Relaxed surfaces of MgSn7Pt4 (I-42m)

Miller indices refer to the conventional cell with roughly a = 6.4 Å, c = 12.8 Å. A slab's termination, or an adsorbate's site, needn't be the most stable one. Unless it was free, the lattice is the bulk crystal's, which may come from another functional.

A (112) slab (3 Mg, 12 Pt and 21 Sn atoms), relaxed in PBEsol with the first 12 atoms held:
36
Lattice="7.8413 0 0 0 9.0504 0 0 0 23.6114" pbc="T T F"
Sn 3.924 2.263 10.908
Sn 7.771 4.525 10.856
Sn 3.924 6.788 10.908
Sn 0.078 0 10.96
Pt 5.237 0 11.801
Pt 1.322 2.291 11.84
Pt 5.204 4.525 11.848
Pt 1.322 6.759 11.84
Mg 2.618 0 12.756
Sn 6.539 2.263 12.756
Sn 2.618 4.525 12.756
Sn 6.539 6.788 12.756
Sn 2.597 0 7.166
Sn 6.513 2.315 7.287
Sn 2.694 4.525 7.276
Sn 6.513 6.736 7.287
Pt 0.042 4.525 8.149
Pt 7.829 0 8.178
Pt 3.92 2.245 8.194
Pt 3.92 6.805 8.194
Sn 5.241 0 9.039
Sn 1.309 2.254 9.026
Sn 1.309 6.796 9.026
Mg 5.218 4.525 9.078
Sn 5.162 0 14.576
Sn 1.35 2.226 14.634
Sn 1.35 6.825 14.634
Sn 5.288 4.525 14.707
Pt 2.661 4.525 15.437
Pt 2.637 0 15.506
Pt 6.544 2.208 15.454
Pt 6.544 6.843 15.454
Mg 0.054 4.525 16.177
Sn 7.826 0 16.472
Sn 3.938 2.274 16.499
Sn 3.938 6.777 16.499

A (111) slab (5 Mg, 20 Pt and 35 Sn atoms), relaxed in PBEsol with the first 20 atoms held:
60
Lattice="9.0504 0 0 -4.5252 13.5835 0 0 0 24.9868" pbc="T T F"
Pt 2.234 4.541 10.898
Pt 6.816 4.541 10.898
Sn 0 6.038 11.427
Mg 4.525 6.038 11.427
Sn -2.263 12.83 11.427
Sn 2.263 12.83 11.427
Pt 4.525 0.753 11.929
Pt 0 0.734 11.983
Sn 2.263 2.265 12.493
Sn 6.788 2.265 12.493
Sn 4.525 8.971 12.463
Sn 0 9.143 12.524
Pt -2.291 10.579 13.031
Pt 2.291 10.579 13.031
Sn 2.263 5.284 13.56
Sn 6.788 5.284 13.56
Mg 0 12.076 13.56
Sn 4.525 12.076 13.56
Pt 0 6.791 14.062
Pt 4.525 6.772 14.116
Sn 2.231 0.739 7.297
Sn 6.82 0.739 7.297
Pt 0 2.186 7.821
Pt 4.525 2.192 7.889
Sn 2.261 3.804 8.1
Sn 6.789 3.804 8.1
Sn 0 10.488 8.162
Sn 4.525 10.625 8.252
Pt -2.244 12.051 8.82
Pt 2.244 12.051 8.82
Sn 2.313 6.769 9.225
Sn 6.737 6.769 9.225
Sn 0 13.524 9.303
Mg 4.525 13.539 9.339
Pt 4.525 8.302 9.811
Pt 0 8.263 9.86
Sn 0 2.98 10.316
Sn -2.257 9.781 10.333
Sn 2.257 9.781 10.333
Sn 4.525 3.148 10.358
Sn 4.525 1.458 14.613
Sn -2.273 8.25 14.583
Sn 2.273 8.25 14.583
Sn 0 1.644 14.701
Pt 2.321 3.035 15.119
Pt 6.73 3.035 15.119
Mg 0 4.548 15.62
Sn -2.22 11.429 15.674
Sn 2.22 11.429 15.674
Sn 4.525 4.546 15.845
Pt 4.525 12.897 16.112
Pt 0 12.879 16.191
Sn 2.247 0.82 16.81
Sn 6.803 0.82 16.81
Sn 0 7.47 16.852
Sn 4.525 7.552 16.938
Pt -2.22 9.106 17.045
Pt 2.22 9.106 17.045
Mg 4.525 10.533 17.409
Sn 0 10.564 17.787

A (110) slab (3 Mg, 12 Pt and 21 Sn atoms), relaxed in PBEsol with the first 12 atoms held:
36
Lattice="7.8413 0 0 -2.6184 7.3912 0 0 0 25.6616" pbc="T T F"
Sn 0 0 11.685
Sn 5.152 1.9 11.685
Pt -0.007 2.741 11.685
Mg 2.611 3.696 11.685
Sn 0.071 5.491 11.685
Pt 2.637 6.483 11.685
Sn 3.921 0 13.948
Sn 1.306 1.848 13.948
Sn -1.309 3.696 13.948
Sn 3.917 5.543 13.948
Pt -1.322 6.475 13.919
Pt 3.908 2.779 13.976
Sn 5.29 1.803 6.983
Sn 2.653 3.666 7.011
Sn -0.035 5.566 7.043
Pt 0.028 2.814 7.35
Pt 2.579 6.425 7.35
Mg 7.775 0.047 7.354
Sn 3.905 0.028 9.413
Pt 3.932 2.762 9.404
Sn 6.501 3.701 9.413
Sn 1.364 1.871 9.453
Sn 3.915 5.481 9.453
Pt -1.29 6.452 9.451
Mg 7.819 0.016 16.183
Pt 0.001 2.813 16.176
Sn 2.579 3.718 16.208
Sn -0.072 5.592 16.241
Pt 2.572 6.451 16.176
Sn 5.305 1.792 16.277
Pt 3.897 2.788 18.302
Pt -1.357 6.5 18.338
Sn 1.255 1.847 18.498
Sn 3.901 5.591 18.498
Sn -1.308 3.696 18.618
Sn 1.302 7.39 18.618

A (102) slab (5 Mg, 20 Pt and 35 Sn atoms), relaxed in PBEsol:
60
Lattice="6.3996 0 0 0 18.1067 0 0 0 23.5018" pbc="T T F"
Sn 6.373 2.23 7.079
Sn 3.207 2.266 7.076
Sn 0.057 6.786 7.107
Sn 3.205 11.332 7.079
Sn 3.229 15.891 7.14
Sn 6.365 11.423 7.182
Sn 0 15.806 7.217
Pt 1.601 0.001 7.405
Pt 1.561 4.479 7.429
Mg 3.093 6.759 7.365
Pt 1.533 9.106 7.363
Pt 1.616 13.605 7.414
Pt 4.828 6.79 9.45
Sn 3.233 9.078 9.39
Sn 3.206 0.071 9.533
Pt 4.828 2.265 9.518
Sn 3.22 4.465 9.506
Sn 6.355 4.55 9.508
Sn 6.376 9.061 9.483
Pt 4.821 11.327 9.525
Mg 0.012 13.578 9.512
Sn 3.258 13.583 9.484
Pt 4.763 15.872 9.536
Sn 6.364 18.101 9.491
Pt 1.58 4.544 11.74
Sn 3.208 6.794 11.702
Pt 1.649 9.072 11.71
Sn 0.016 15.783 11.693
Sn 0.022 2.268 11.751
Mg 3.197 2.268 11.751
Sn 0.016 6.859 11.809
Sn 0.035 11.321 11.751
Sn 3.221 11.321 11.751
Pt 1.649 13.57 11.792
Sn 3.208 15.849 11.8
Pt 1.58 18.099 11.762
Sn 3.22 0.071 13.995
Pt 4.828 2.271 13.984
Sn 3.206 4.465 13.969
Sn 6.364 4.542 14.01
Pt 4.763 6.77 13.966
Mg 0.012 9.064 13.989
Sn 3.258 9.06 14.018
Pt 4.821 11.315 13.977
Sn 6.376 13.582 14.019
Sn 6.355 18.092 13.994
Sn 3.233 13.565 14.111
Pt 4.828 15.852 14.052
Pt 1.561 0.056 16.073
Pt 1.601 4.534 16.097
Pt 1.616 9.037 16.088
Pt 1.533 13.536 16.138
Mg 3.093 15.883 16.137
Sn 0 6.836 16.285
Sn 6.365 11.219 16.32
Sn 3.207 2.27 16.426
Sn 6.373 2.306 16.423
Sn 3.229 6.751 16.362
Sn 3.205 11.311 16.423
Sn 0.057 15.856 16.395
